Relaxed structures from a DFT study of a free-standing (011) film of 8 cation layers cut from polar orthorhombic (Pca21) ZrO2; polar axis c, with 2 × (O replaced by 2 F) on each face per 38 Å² cell

They can include metastable forms, forms that only their symmetry keeps from distorting, and reference structures, such as a clean host or a free molecule. Many lattices were held, and may come from another functional. Learned potentials proposed many of the starting structures, and made any amorphous part.

A film (8 F, 28 O and 16 Zr atoms), relaxed in r2SCAN+rVV10:
52
Lattice="5.2732 0 0 0 7.1749 0 0 0 30.2" pbc="T T F"
F 5.271 3.509 7.019
F 4.963 6.762 7.001
F 3.999 1.695 8.567
Zr 0.214 0.014 8.767
O 1.363 1.701 8.77
Zr 0.244 3.443 8.893
F 3.687 4.62 9.032
O 1.059 5.321 9.035
O 4.073 6.972 10.266
Zr 2.815 1.683 10.411
Zr 2.498 5.433 10.62
O 1.445 0.061 10.664
O 4.545 2.84 10.691
O 1.789 3.43 10.743
O 3.842 5.143 12.169
O 1.208 5.38 12.337
Zr 5.134 7.068 12.275
O 3.368 1.123 12.372
Zr 0.153 3.55 12.439
O 0.775 1.592 12.819
O 4.145 3.349 14.014
O 1.52 3.589 14.138
Zr 2.823 5.233 14.124
Zr 2.531 1.74 14.192
O 4.565 6.536 14.179
O 1.904 6.953 14.574
O 3.826 1.544 15.802
O 1.199 1.786 15.951
Zr 5.156 3.43 15.965
O 3.419 4.738 16.017
Zr 0.168 7.129 15.98
O 0.81 5.166 16.343
O 4.132 6.912 17.573
Zr 2.798 1.638 17.714
O 4.527 2.936 17.834
Zr 2.507 5.315 17.827
O 1.466 7.16 17.772
O 1.863 3.36 18.146
O 3.831 5.163 19.412
Zr 5.151 7.005 19.446
O 3.42 1.087 19.589
O 1.166 5.347 19.572
Zr 0.109 3.52 19.7
O 0.793 1.555 19.951
O 3.946 3.274 21.12
Zr 2.49 1.8 21.343
Zr 2.789 5.048 21.345
O 1.424 3.547 21.381
F 4.487 6.559 21.368
F 1.853 6.926 21.494
F 2.882 1.507 23.168
F 3.103 5.066 23.199

A film (8 F, 28 O and 16 Zr atoms), relaxed in r2SCAN+rVV10:
52
Lattice="5.2732 0 0 0 7.1749 0 0 0 30.6" pbc="T T F"
F 5.259 3.6 7.024
F 5.069 6.633 7.393
Zr 0.004 3.401 8.889
O 3.983 1.706 9.055
O 1.272 1.818 9.102
Zr 0.067 0.103 9.163
F 3.461 4.445 9.364
O 0.818 5.18 9.551
Zr 2.72 1.647 10.694
O 3.945 6.879 10.655
O 1.336 0.076 10.95
Zr 2.384 5.363 10.987
F 4.592 2.908 11.097
O 1.878 3.361 11.381
O 3.844 5.108 12.543
Zr 5.052 7.061 12.619
O 3.354 1.156 12.701
O 1.213 5.439 12.753
Zr 0.213 3.58 12.9
O 0.73 1.566 13.214
O 4.159 3.349 14.425
Zr 2.527 1.714 14.548
O 1.533 3.587 14.523
Zr 2.837 5.236 14.498
O 4.541 6.556 14.544
O 1.91 6.949 14.984
O 3.798 1.545 16.186
O 1.175 1.783 16.32
Zr 5.14 3.424 16.387
O 3.404 4.745 16.403
Zr 0.145 7.133 16.353
O 0.783 5.173 16.717
O 4.102 6.916 17.95
Zr 2.76 1.634 18.086
O 4.478 2.932 18.232
Zr 2.474 5.317 18.199
O 1.431 7.161 18.153
O 1.808 3.361 18.494
O 3.797 5.161 19.788
Zr 5.117 7.006 19.821
O 3.382 1.084 19.968
O 1.134 5.345 19.951
Zr 0.075 3.523 20.088
O 0.759 1.556 20.328
O 3.91 3.275 21.501
Zr 2.455 1.798 21.721
Zr 2.753 5.05 21.721
F 4.453 6.555 21.744
O 1.391 3.546 21.762
F 1.816 6.926 21.873
F 2.852 1.504 23.545
F 3.063 5.07 23.576

A film (8 F, 28 O and 16 Zr atoms), relaxed in r2SCAN+rVV10:
52
Lattice="5.2732 0 0 0 7.1749 0 0 0 30.1" pbc="T T F"
F 5.042 3.365 7
F 5.056 6.951 6.998
F 3.863 1.568 8.769
Zr 0.198 3.372 8.839
F 3.862 5.161 8.77
Zr 0.199 6.96 8.84
O 1.189 1.579 8.92
O 1.189 5.164 8.92
Zr 2.683 1.579 10.536
O 4.259 3.365 10.525
Zr 2.683 5.166 10.536
O 4.259 6.953 10.528
O 1.669 3.371 10.658
O 1.669 6.959 10.655
O 1.037 1.577 12.368
O 3.682 1.574 12.356
Zr 0.011 3.371 12.37
O 1.037 5.165 12.368
O 3.682 5.159 12.356
Zr 0.01 6.959 12.371
Zr 2.634 1.578 14.14
O 1.6 3.371 14.15
Zr 2.634 5.165 14.14
O 4.239 3.366 14.155
O 1.6 6.958 14.151
O 4.238 6.954 14.154
O 1.02 1.577 15.949
O 3.655 1.574 15.946
O 3.654 5.162 15.945
Zr 5.258 3.372 15.961
O 1.02 5.165 15.95
Zr 5.259 6.959 15.961
Zr 2.607 1.578 17.728
O 1.58 3.371 17.732
O 4.209 3.369 17.744
Zr 2.607 5.166 17.729
O 1.58 6.959 17.731
O 4.209 6.954 17.744
O 0.947 1.577 19.445
O 0.947 5.165 19.442
O 3.63 1.575 19.572
Zr 5.207 3.372 19.565
O 3.63 5.163 19.575
Zr 5.207 6.959 19.565
O 1.426 3.372 21.181
O 1.426 6.957 21.181
Zr 2.417 1.577 21.26
F 4.025 3.366 21.33
Zr 2.417 5.165 21.261
F 4.025 6.959 21.33
F 2.835 1.575 23.102
F 2.847 5.163 23.101
